Relaxed structures: P63/mmc NbSe2(0001) on P63/mmc Zr(10-11)

7 cells of NbSe2(0001) on 4 of Zr(10-11), with [1-100] along [2-1-1-3]; the film is strained by +3.9% and +0.1% in the plane and −1.3% along its normal. The learned potential PET-MAD placed the film on the substrate, for up to three pairs of terminations. DFT then relaxed up to 6 Å on each side of the interface, with the rest of the substrate held and the rest of the film rigid, and the same atoms of each slab alone.

The interface (14 Nb, 28 Se and 40 Zr atoms), relaxed in r2SCAN+rVV10:
82
Lattice="1.6182 5.8546 0 -11.3271 5.8546 0 0 0 34.56" pbc="T T F"
Zr -0.006 1.281 6.517
Zr -8.097 7.136 6.517
Zr -4.861 7.136 6.517
Zr -1.624 7.136 6.517
Zr -6.483 4.511 6.905
Zr -3.246 4.511 6.905
Zr -0.01 4.511 6.905
Zr -8.101 10.366 6.905
Zr -4.847 2.523 8.788
Zr -1.61 2.523 8.788
Zr -9.701 8.378 8.788
Zr -6.465 8.378 8.788
Zr -8.092 5.689 9.279
Zr -4.856 5.689 9.279
Zr -1.62 5.689 9.279
Zr -9.711 11.543 9.279
Zr -6.473 3.852 11.311
Zr -3.236 3.852 11.311
Zr 0 3.852 11.311
Zr -8.091 9.707 11.311
Zr -1.618 1.148 11.721
Zr -9.709 7.003 11.721
Zr -6.473 7.003 11.721
Zr -3.236 7.003 11.721
Zr -7.943 5.279 13.644
Zr -9.82 10.912 13.71
Zr -1.638 5.132 13.875
Zr -4.811 5.28 13.936
Zr -8.015 8.443 14.126
Zr -3.278 2.393 14.169
Zr -0.105 2.358 14.189
Zr -4.812 8.372 14.169
Zr -9.856 6.251 15.839
Zr -8.21 4.299 16.391
Zr 0.18 6.09 16.485
Zr -2.017 3.484 16.647
Zr -3.004 6.658 16.578
Zr -6.354 7.222 16.575
Zr -9.704 9.107 16.617
Zr -5.273 3.94 16.652
Se -2.64 1.485 18.531
Se -0.095 4.056 18.51
Se -10.434 6.495 18.485
Se -4.419 7.997 18.538
Se -7.812 8.885 18.526
Se -3.494 4.765 18.568
Se -6.915 5.461 18.553
Nb -8.956 5.024 20.184
Nb 0.505 5.95 20.197
Nb -6.402 7.474 20.229
Nb -9.887 8.447 20.162
Nb -2.021 3.394 20.255
Nb -5.464 4.137 20.267
Nb -2.945 6.703 20.278
Se -0.008 3.971 21.829
Se -10.419 6.472 21.781
Se -7.894 8.925 21.814
Se -2.567 1.436 21.875
Se -3.504 4.745 21.902
Se -6.985 5.542 21.855
Se -4.454 8.061 21.89
Se -0.627 1.951 24.884
Se -4.095 2.787 24.884
Se -1.552 5.296 24.884
Se -5.019 6.133 24.884
Se -8.487 6.969 24.884
Se -5.944 9.478 24.884
Se -9.412 10.315 24.884
Nb -2.104 3.34 26.501
Nb -5.572 4.176 26.501
Nb -9.039 5.013 26.501
Nb 0.439 5.849 26.501
Nb -3.029 6.686 26.501
Nb -6.496 7.522 26.501
Nb -9.964 8.358 26.501
Se -0.629 1.947 28.143
Se -4.096 2.784 28.143
Se -1.554 5.293 28.143
Se -5.021 6.129 28.143
Se -8.489 6.965 28.143
Se -5.946 9.474 28.143
Se -9.413 10.311 28.143

The strained slab of P63/mmc NbSe2(0001) alone (14 Nb and 28 Se atoms), relaxed in r2SCAN+rVV10:
42
Lattice="1.6182 5.8546 0 -11.3271 5.8546 0 0 0 23.04" pbc="T T F"
Se -2.558 1.398 6.732
Se -0.016 3.912 6.743
Se -3.48 4.75 6.744
Se -6.946 5.583 6.741
Se -10.415 6.418 6.736
Se -4.411 8.09 6.733
Se -7.878 8.93 6.737
Nb -2.01 3.344 8.387
Nb -5.468 4.177 8.386
Nb -8.933 5.031 8.387
Nb 0.544 5.874 8.386
Nb -2.922 6.72 8.387
Nb -6.402 7.547 8.387
Nb -9.864 8.37 8.387
Se -2.558 1.399 10.024
Se -0.017 3.914 10.013
Se -3.481 4.752 10.012
Se -6.946 5.584 10.014
Se -10.416 6.418 10.02
Se -4.411 8.09 10.023
Se -7.878 8.932 10.02
Se -0.608 1.955 12.981
Se -4.075 2.792 12.981
Se -1.532 5.301 12.981
Se -5 6.137 12.981
Se -8.467 6.973 12.981
Se -5.925 9.482 12.981
Se -9.392 10.319 12.981
Nb -2.085 3.344 14.598
Nb -5.552 4.181 14.598
Nb -9.02 5.017 14.598
Nb 0.458 5.853 14.598
Nb -3.009 6.69 14.598
Nb -6.477 7.526 14.598
Nb -9.944 8.362 14.598
Se -0.61 1.951 16.24
Se -4.077 2.788 16.24
Se -1.534 5.297 16.24
Se -5.002 6.133 16.24
Se -8.469 6.97 16.24
Se -5.926 9.479 16.24
Se -9.394 10.315 16.24
